Relaxed structures: F-43m BN(110) on R-3m Sb2Te3(0001)

8 cells of BN(110) on 5 of Sb2Te3(0001), with [001] along [10-10]; the film is strained by +4.8% and +2.7% in the plane and −0.5% along its normal. The learned potential PET-MAD placed the film on the substrate, for up to three pairs of terminations. DFT then relaxed up to 6 Å on each side of the interface, with the rest of the substrate held and the rest of the film rigid, and the same atoms of each slab alone.

The strained slab of F-43m BN(110) alone (88 B and 88 N atoms), relaxed in r2SCAN+rVV10:
176
Lattice="0 7.4168 0 -10.7052 -3.7084 0 0 0 25.92" pbc="T T F"
N -8.199 0.545 6.656
N -5.523 0.547 6.658
N -2.846 0.545 6.659
N -0.17 0.542 6.657
N -8.199 4.25 6.656
N -5.525 4.254 6.659
N -2.849 4.256 6.657
N -0.172 4.251 6.656
B -9.537 -2.514 6.848
B -9.539 1.193 6.849
B -1.507 1.198 6.85
B -1.509 4.905 6.849
B -6.862 1.198 6.851
B -4.184 1.197 6.853
B -6.863 4.907 6.853
B -4.187 4.908 6.851
N -9.538 -1.368 7.84
N -6.864 -1.364 7.846
N -4.186 -1.365 7.846
B -8.202 -0.467 7.829
B -5.525 -0.468 7.828
B -2.847 -0.469 7.829
N -9.538 2.339 7.841
N -6.861 2.344 7.844
N -4.184 2.342 7.847
N -1.508 2.344 7.843
B -8.201 3.237 7.827
B -5.522 3.239 7.828
B -2.847 3.239 7.826
B -0.169 3.24 7.83
N -1.51 6.05 7.843
B -0.171 6.945 7.828
B -9.536 -2.321 9.171
B -6.861 -2.322 9.173
N -8.199 0.461 9.168
N -5.524 0.459 9.165
N -2.845 0.46 9.166
N -0.169 0.459 9.164
B -9.537 1.387 9.172
B -6.861 1.387 9.172
B -4.185 1.384 9.174
B -1.507 1.387 9.171
N -8.198 4.166 9.164
N -5.522 4.167 9.165
N -2.845 4.166 9.164
N -0.17 4.168 9.167
B -4.183 5.093 9.173
B -1.508 5.095 9.172
N -9.537 -1.389 10.423
N -6.861 -1.389 10.423
N -4.185 -1.389 10.423
B -8.2 -0.458 10.423
B -5.523 -0.458 10.423
B -2.847 -0.458 10.423
N -9.537 2.319 10.423
N -6.861 2.319 10.423
N -4.185 2.319 10.423
N -1.508 2.319 10.423
B -8.2 3.25 10.423
B -5.523 3.25 10.423
B -2.847 3.25 10.423
B -0.171 3.25 10.423
N -1.508 6.028 10.423
B -0.171 6.959 10.423
B -9.538 -2.312 11.693
B -6.862 -2.312 11.693
N -8.199 0.465 11.693
N -5.523 0.465 11.693
N -2.847 0.465 11.693
N -0.17 0.465 11.693
B -9.538 1.396 11.693
B -6.862 1.396 11.693
B -4.185 1.396 11.693
B -1.509 1.396 11.693
N -8.199 4.174 11.693
N -5.523 4.174 11.693
N -2.847 4.174 11.693
N -0.17 4.174 11.693
B -4.185 5.104 11.693
B -1.509 5.104 11.693
N -9.537 -1.389 12.962
N -6.861 -1.389 12.962
N -4.185 -1.389 12.962
B -8.2 -0.458 12.962
B -5.523 -0.458 12.962
B -2.847 -0.458 12.962
N -9.537 2.319 12.962
N -6.861 2.319 12.962
N -4.185 2.319 12.962
N -1.508 2.319 12.962
B -8.2 3.25 12.962
B -5.523 3.25 12.962
B -2.847 3.25 12.962
B -0.171 3.25 12.962
N -1.508 6.028 12.962
B -0.171 6.959 12.962
B -9.538 -2.312 14.232
B -6.862 -2.312 14.232
N -8.199 0.465 14.232
N -5.523 0.465 14.232
N -2.847 0.465 14.232
N -0.17 0.465 14.232
B -9.538 1.396 14.232
B -6.862 1.396 14.232
B -4.185 1.396 14.232
B -1.509 1.396 14.232
N -8.199 4.174 14.232
N -5.523 4.174 14.232
N -2.847 4.174 14.232
N -0.17 4.174 14.232
B -4.185 5.104 14.232
B -1.509 5.104 14.232
N -9.537 -1.389 15.501
N -6.861 -1.389 15.501
N -4.185 -1.389 15.501
B -8.2 -0.458 15.502
B -5.523 -0.458 15.502
B -2.847 -0.458 15.502
N -9.537 2.319 15.501
N -6.861 2.319 15.501
N -4.185 2.319 15.501
N -1.508 2.319 15.501
B -8.2 3.25 15.502
B -5.523 3.25 15.502
B -2.847 3.25 15.502
B -0.171 3.25 15.502
N -1.508 6.028 15.501
B -0.171 6.959 15.502
B -9.538 -2.319 16.747
B -6.861 -2.319 16.747
B -9.538 1.389 16.747
B -6.861 1.389 16.747
B -4.185 1.389 16.747
B -1.509 1.389 16.747
B -4.185 5.097 16.747
B -1.509 5.098 16.747
N -8.2 0.463 16.759
N -5.524 0.463 16.759
N -2.847 0.463 16.759
N -0.171 0.463 16.759
N -8.2 4.171 16.759
N -5.524 4.171 16.759
N -2.847 4.171 16.759
N -0.171 4.171 16.759
N -9.539 -1.359 18.077
N -6.862 -1.359 18.077
N -4.186 -1.359 18.077
B -8.201 -0.463 18.09
B -5.524 -0.463 18.09
B -2.848 -0.463 18.09
N -9.539 2.349 18.077
N -6.862 2.349 18.077
N -4.186 2.349 18.077
N -1.51 2.349 18.077
B -8.201 3.246 18.09
B -5.524 3.246 18.09
B -2.848 3.246 18.09
B -0.172 3.246 18.09
N -1.51 6.058 18.077
B -0.172 6.954 18.09
B -9.539 -2.512 19.06
B -9.539 1.197 19.06
B -6.863 1.197 19.06
B -4.186 1.197 19.06
B -1.51 1.197 19.06
B -6.863 4.905 19.06
B -4.186 4.905 19.06
B -1.51 4.905 19.06
N -8.2 0.552 19.261
N -5.524 0.552 19.261
N -2.848 0.552 19.261
N -0.172 0.552 19.261
N -8.2 4.261 19.261
N -5.524 4.261 19.261
N -2.848 4.261 19.261
N -0.172 4.261 19.261
